Relaxed structures: Im-3m K(100) on Pnma Ni3B(011)

3 cells of K(100) on 2 of Ni3B(011), with [001] along [100]; the film is strained by −1.4% and −3.1% in the plane and +3.9% along its normal. The learned potential PET-MAD placed the film on the substrate, for up to three pairs of terminations. DFT then relaxed up to 6 Å on each side of the interface, with the rest of the substrate held and the rest of the film rigid, and the same atoms of each slab alone.

The interface (B32K15Ni96), relaxed in r2SCAN+rVV10:
143
Lattice="5.1392 0 0 0 15.6841 0 0 0 40.32" pbc="T T F"
Ni 0.06 1.818 6.719
Ni 2.51 5.739 6.722
Ni 0.06 9.66 6.719
Ni 2.51 13.581 6.722
Ni 3.364 3.43 6.875
Ni 4.344 7.35 6.874
Ni 3.364 11.272 6.875
Ni 4.344 15.192 6.874
B 1.933 2.106 7.17
B 0.634 6.026 7.169
B 1.933 9.948 7.17
B 0.634 13.868 7.169
Ni 1.576 0.014 7.414
Ni 0.992 3.935 7.416
Ni 1.576 7.856 7.414
Ni 0.992 11.777 7.416
Ni 3.422 1.348 8.201
Ni 4.287 5.27 8.204
Ni 3.422 9.19 8.201
Ni 4.287 13.112 8.204
B 4.552 3.098 8.436
B 3.156 7.019 8.436
B 4.552 10.94 8.436
B 3.156 14.862 8.436
Ni 0.94 1.857 8.916
Ni 1.629 5.777 8.916
Ni 0.94 9.699 8.916
Ni 1.629 13.619 8.916
Ni 2.731 3.563 9.245
Ni 4.976 7.485 9.245
Ni 2.731 11.405 9.245
Ni 4.976 15.327 9.245
Ni 2.42 0.165 10.078
Ni 0.149 4.085 10.078
Ni 2.42 8.007 10.078
Ni 0.149 11.927 10.078
Ni 4.192 1.901 10.426
Ni 3.516 5.822 10.427
Ni 4.192 9.743 10.426
Ni 3.516 13.664 10.427
B 0.603 0.659 10.773
B 1.965 4.581 10.774
B 0.603 8.501 10.773
B 1.965 12.423 10.774
Ni 1.645 2.355 11.128
Ni 0.923 6.277 11.128
Ni 1.645 10.198 11.128
Ni 0.923 14.119 11.128
Ni 3.496 3.772 11.787
Ni 4.213 7.693 11.787
Ni 3.496 11.614 11.787
Ni 4.213 15.535 11.787
B 3.174 1.555 12.132
B 4.535 5.476 12.132
B 3.174 9.397 12.132
B 4.535 13.318 12.132
Ni 1.643 0.306 12.475
Ni 0.927 4.227 12.475
Ni 1.643 8.148 12.475
Ni 0.927 12.069 12.475
Ni 5.001 2.014 12.825
Ni 2.708 5.935 12.825
Ni 5.001 9.856 12.825
Ni 2.708 13.777 12.825
Ni 2.431 2.584 13.688
Ni 0.138 6.505 13.688
Ni 2.431 10.426 13.688
Ni 0.138 14.347 13.688
Ni 3.496 0.371 14.037
Ni 4.213 4.292 14.037
Ni 3.496 8.213 14.037
Ni 4.213 12.134 14.037
B 0.605 3.043 14.381
B 1.965 6.964 14.381
B 0.605 10.885 14.381
B 1.965 14.806 14.381
Ni 0.927 0.827 14.726
Ni 1.643 4.748 14.726
Ni 0.927 8.669 14.726
Ni 1.643 12.59 14.726
Ni 4.223 2.243 15.389
Ni 3.486 6.163 15.389
Ni 4.223 10.083 15.388
Ni 3.486 14.005 15.388
B 4.538 0.007 15.73
B 3.172 3.93 15.732
B 4.538 7.849 15.731
B 3.171 11.769 15.729
Ni 1.618 2.7 16.086
Ni 0.954 6.62 16.085
Ni 1.614 10.541 16.085
Ni 0.954 14.464 16.085
Ni 2.725 0.509 16.462
Ni 4.986 4.429 16.461
Ni 2.723 8.348 16.463
Ni 4.984 12.271 16.461
Ni 0.166 1.027 17.265
Ni 2.407 4.949 17.271
Ni 0.162 8.869 17.269
Ni 2.405 12.791 17.265
Ni 3.49 2.714 17.607
Ni 4.224 6.631 17.606
Ni 3.484 10.553 17.601
Ni 4.223 14.476 17.605
B 1.971 1.475 18.122
B 0.597 5.39 18.124
B 1.969 9.312 18.124
B 0.6 13.237 18.122
Ni 0.862 3.217 18.337
Ni 1.7 7.138 18.339
Ni 0.866 11.061 18.336
Ni 1.704 14.982 18.337
Ni 3.572 0.623 19.067
Ni 4.141 4.541 19.088
Ni 3.567 8.46 19.073
Ni 4.137 12.384 19.065
B 3.228 6.359 19.333
B 4.477 10.283 19.328
B 3.232 14.21 19.34
B 4.476 2.447 19.35
Ni 0.76 1.136 19.672
Ni 1.805 5.053 19.674
Ni 0.759 8.977 19.675
Ni 1.81 12.899 19.669
Ni 2.612 2.748 19.848
Ni 2.614 10.585 19.841
Ni 5.091 6.665 19.851
Ni 5.095 14.508 19.851
K 5.016 11.659 21.943
K 5.061 3.813 22.004
K 2.65 7.67 21.961
K 2.704 15.644 21.956
K 0.275 9.129 25.418
K 0.304 14.261 25.404
K 2.885 1.245 28.067
K 2.885 6.473 28.067
K 2.885 11.701 28.067
K 0.322 3.853 30.779
K 0.322 9.081 30.779
K 0.322 14.309 30.779
K 2.906 1.239 33.624
K 2.906 6.467 33.624
K 2.906 11.695 33.624

The strained slab of Im-3m K(100) alone (K15), relaxed in r2SCAN+rVV10:
15
Lattice="5.1392 0 0 0 15.6841 0 0 0 25.6" pbc="T T F"
K 2.825 6.478 7.241
K 2.811 11.712 7.242
K 2.812 1.261 7.252
K 0.238 3.871 10.094
K 0.231 9.096 10.086
K 0.228 14.323 10.088
K 2.794 1.261 12.802
K 2.794 6.489 12.802
K 2.794 11.717 12.802
K 0.231 3.869 15.513
K 0.231 9.097 15.513
K 0.231 14.325 15.513
K 2.816 1.255 18.359
K 2.816 6.483 18.359
K 2.816 11.711 18.359

The interface (B32K15Ni96), relaxed in r2SCAN+rVV10:
143
Lattice="5.1392 0 0 0 15.6841 0 0 0 40.32" pbc="T T F"
Ni 4.803 5.202 7.03
Ni 4.803 13.044 7.03
Ni 2.494 5.689 7.83
Ni 2.494 13.531 7.83
Ni 3.445 3.45 8.042
Ni 3.445 11.291 8.042
Ni 4.256 7.34 8.05
Ni 4.256 15.182 8.05
B 0.658 6.144 8.363
B 0.658 13.986 8.363
B 2.06 2.158 8.537
Ni 0.969 3.806 8.539
B 2.06 10 8.537
Ni 0.969 11.648 8.539
Ni 1.668 0.059 8.665
Ni 1.668 7.901 8.665
Ni 3.605 1.358 9.354
Ni 4.292 5.262 9.403
Ni 3.605 9.2 9.354
Ni 4.292 13.104 9.403
B 4.546 3.146 9.686
B 3.165 7.003 9.664
B 4.546 10.988 9.686
B 3.165 14.846 9.664
Ni 0.863 1.846 10.023
Ni 0.863 9.688 10.023
Ni 1.633 5.74 10.068
Ni 1.633 13.582 10.068
Ni 2.694 3.507 10.386
Ni 5.01 7.461 10.403
Ni 2.694 11.349 10.386
Ni 5.01 15.303 10.403
Ni 2.432 0.199 11.241
Ni 2.432 8.041 11.241
Ni 0.145 4.104 11.284
Ni 0.145 11.946 11.284
Ni 4.208 1.908 11.624
Ni 3.502 5.827 11.599
Ni 4.208 9.75 11.624
Ni 3.502 13.669 11.599
B 0.608 0.647 11.942
B 1.971 4.565 11.935
B 0.608 8.489 11.942
B 1.971 12.407 11.935
Ni 1.637 2.352 12.292
Ni 0.933 6.278 12.298
Ni 1.637 10.194 12.292
Ni 0.933 14.12 12.298
Ni 3.496 3.772 12.962
Ni 4.213 7.693 12.962
Ni 3.496 11.614 12.962
Ni 4.213 15.535 12.962
B 3.174 1.555 13.307
B 4.535 5.476 13.307
B 3.174 9.397 13.307
B 4.535 13.318 13.307
Ni 1.643 0.306 13.65
Ni 0.927 4.227 13.65
Ni 1.643 8.148 13.65
Ni 0.927 12.069 13.65
Ni 5.001 2.014 14
Ni 2.708 5.935 14
Ni 5.001 9.856 14
Ni 2.708 13.777 14
Ni 2.431 2.584 14.862
Ni 0.138 6.505 14.862
Ni 2.431 10.426 14.862
Ni 0.138 14.347 14.862
Ni 3.496 0.371 15.212
Ni 4.213 4.292 15.212
Ni 3.496 8.213 15.212
Ni 4.213 12.134 15.212
B 0.605 3.043 15.555
B 1.965 6.964 15.555
B 0.605 10.885 15.555
B 1.965 14.806 15.555
Ni 0.927 0.827 15.9
Ni 1.643 4.748 15.9
Ni 0.927 8.669 15.9
Ni 1.643 12.59 15.9
Ni 4.208 2.242 16.562
Ni 3.497 6.169 16.587
Ni 4.209 10.081 16.567
Ni 3.494 14.007 16.582
B 4.536 0.013 16.9
B 3.171 3.948 16.92
B 4.535 7.864 16.909
B 3.171 11.789 16.92
Ni 1.646 2.688 17.252
Ni 0.926 6.614 17.256
Ni 1.653 10.526 17.253
Ni 0.937 14.454 17.253
Ni 2.709 0.473 17.625
Ni 4.996 4.417 17.586
Ni 2.71 8.31 17.63
Ni 5 12.251 17.577
Ni 0.129 1.046 18.437
Ni 2.439 5 18.476
Ni 0.121 8.892 18.456
Ni 2.454 12.839 18.486
Ni 3.498 2.767 18.805
Ni 3.509 10.607 18.815
Ni 4.267 6.665 18.883
Ni 4.275 14.496 18.853
B 1.958 1.516 19.205
B 0.588 5.356 19.203
B 1.97 9.358 19.183
B 0.605 13.206 19.174
Ni 0.827 3.227 19.45
Ni 1.538 7.143 19.537
Ni 0.855 11.09 19.451
Ni 1.538 14.992 19.537
Ni 3.488 0.612 20.14
Ni 3.463 8.473 20.227
Ni 4.196 12.529 20.32
Ni 4.176 4.669 20.353
B 3.064 6.333 20.371
B 3.085 14.187 20.363
B 4.46 2.381 20.548
B 4.478 10.232 20.559
Ni 0.848 1.164 20.82
Ni 1.732 4.992 20.828
Ni 0.89 9.048 20.802
Ni 1.679 12.9 20.849
Ni 2.607 2.8 21.043
Ni 2.641 10.689 21.057
Ni 0.366 3.303 21.88
Ni 0.421 11.127 21.878
K 5.12 6.812 22.507
K 3.627 0.776 23.094
K 3.689 12.99 23.324
K 2.642 9.464 23.888
K 2.739 4.256 24.016
K 1.263 15.008 25.981
K 4.013 1.872 28.162
K 4.013 7.1 28.162
K 4.013 12.328 28.162
K 1.45 4.48 30.873
K 1.45 9.708 30.873
K 1.45 14.936 30.873
K 4.034 1.866 33.719
K 4.034 7.094 33.719
K 4.034 12.322 33.719

The interface (B32K15Ni96), relaxed in r2SCAN+rVV10:
143
Lattice="5.1392 0 0 0 15.6841 0 0 0 40.32" pbc="T T F"
Ni 2.95 1.232 7.124
Ni 4.756 5.153 7.123
Ni 2.95 9.074 7.124
Ni 4.756 12.995 7.123
Ni 0.046 1.795 7.921
Ni 2.524 5.716 7.923
Ni 0.046 9.637 7.921
Ni 2.524 13.558 7.923
Ni 3.412 3.44 8.131
Ni 4.296 7.361 8.132
Ni 3.412 11.282 8.131
Ni 4.296 15.203 8.132
B 1.911 2.138 8.439
B 0.657 6.058 8.438
B 1.911 9.979 8.439
B 0.657 13.9 8.438
Ni 0.986 3.907 8.708
Ni 1.581 7.828 8.709
Ni 0.986 11.749 8.708
Ni 1.581 15.671 8.709
Ni 3.449 1.364 9.514
Ni 4.26 5.285 9.515
Ni 3.449 9.206 9.514
Ni 4.26 13.127 9.515
B 4.549 3.099 9.757
B 3.159 7.02 9.758
B 4.549 10.941 9.757
B 3.159 14.862 9.758
Ni 0.938 1.856 10.185
Ni 1.631 5.777 10.184
Ni 0.938 9.698 10.185
Ni 1.631 13.618 10.184
Ni 2.724 3.563 10.533
Ni 4.985 7.485 10.532
Ni 2.724 11.406 10.533
Ni 4.985 15.327 10.532
Ni 2.417 0.175 11.371
Ni 0.152 4.096 11.371
Ni 2.417 8.017 11.371
Ni 0.152 11.938 11.371
Ni 4.199 1.902 11.721
Ni 3.509 5.823 11.721
Ni 4.199 9.744 11.721
Ni 3.509 13.665 11.721
B 0.603 0.661 12.068
B 1.966 4.582 12.069
B 0.603 8.503 12.068
B 1.966 12.424 12.069
Ni 1.643 2.359 12.411
Ni 0.927 6.28 12.411
Ni 1.643 10.201 12.411
Ni 0.927 14.122 12.411
Ni 3.496 3.772 13.081
Ni 4.213 7.693 13.081
Ni 3.496 11.614 13.081
Ni 4.213 15.535 13.081
B 3.174 1.555 13.426
B 4.535 5.476 13.426
B 3.174 9.397 13.426
B 4.535 13.318 13.426
Ni 1.643 0.306 13.77
Ni 0.927 4.227 13.77
Ni 1.643 8.148 13.77
Ni 0.927 12.069 13.77
Ni 5.001 2.014 14.119
Ni 2.708 5.935 14.119
Ni 5.001 9.856 14.119
Ni 2.708 13.777 14.119
Ni 2.431 2.584 14.982
Ni 0.138 6.505 14.982
Ni 2.431 10.426 14.982
Ni 0.138 14.347 14.982
Ni 3.496 0.371 15.332
Ni 4.213 4.292 15.332
Ni 3.496 8.213 15.332
Ni 4.213 12.134 15.332
B 0.605 3.043 15.675
B 1.965 6.964 15.675
B 0.605 10.885 15.675
B 1.965 14.806 15.675
Ni 0.924 0.825 16.015
Ni 1.646 4.746 16.018
Ni 0.923 8.665 16.017
Ni 1.648 12.586 16.015
Ni 4.203 2.246 16.695
Ni 3.505 6.164 16.702
Ni 4.205 10.082 16.704
Ni 3.509 14.008 16.695
B 4.539 0.023 17.026
B 3.173 3.949 17.033
B 4.536 7.867 17.034
B 3.173 11.781 17.025
Ni 1.646 2.688 17.365
Ni 0.921 6.607 17.37
Ni 1.652 10.522 17.367
Ni 0.924 14.447 17.365
Ni 2.709 0.467 17.72
Ni 5.003 4.385 17.731
Ni 2.705 8.301 17.732
Ni 5.003 12.225 17.719
Ni 0.109 1.094 18.573
Ni 2.453 5.012 18.593
Ni 0.109 8.932 18.594
Ni 2.479 12.857 18.567
Ni 3.417 2.761 18.991
Ni 4.29 6.686 19.003
Ni 3.421 10.63 19.01
Ni 4.292 14.543 18.995
B 1.96 1.449 19.285
B 0.605 5.37 19.301
B 1.957 9.305 19.285
B 0.627 13.23 19.26
Ni 0.998 3.238 19.637
Ni 1.564 7.166 19.65
Ni 0.984 11.09 19.622
Ni 1.604 15.003 19.619
Ni 3.491 0.663 20.328
Ni 4.224 4.572 20.33
Ni 3.477 8.526 20.313
Ni 4.245 12.476 20.316
B 4.635 2.323 20.402
B 3.045 6.182 20.36
B 4.652 10.13 20.391
B 3.108 14.131 20.467
Ni 0.868 1.115 20.904
Ni 1.709 12.902 20.886
Ni 1.648 5.051 20.955
Ni 0.925 8.995 20.954
K 2.923 2.623 22.74
K 4.533 6.772 22.744
K 3.034 10.842 22.721
K 5.04 14.554 22.835
K 0.973 9.295 25.444
K 0.972 4.359 25.468
K 3.547 1.603 28.003
K 3.547 6.832 28.003
K 3.547 12.059 28.003
K 0.984 4.212 30.714
K 0.984 9.44 30.714
K 0.984 14.668 30.714
K 3.569 1.598 33.56
K 3.569 6.826 33.56
K 3.569 12.054 33.56
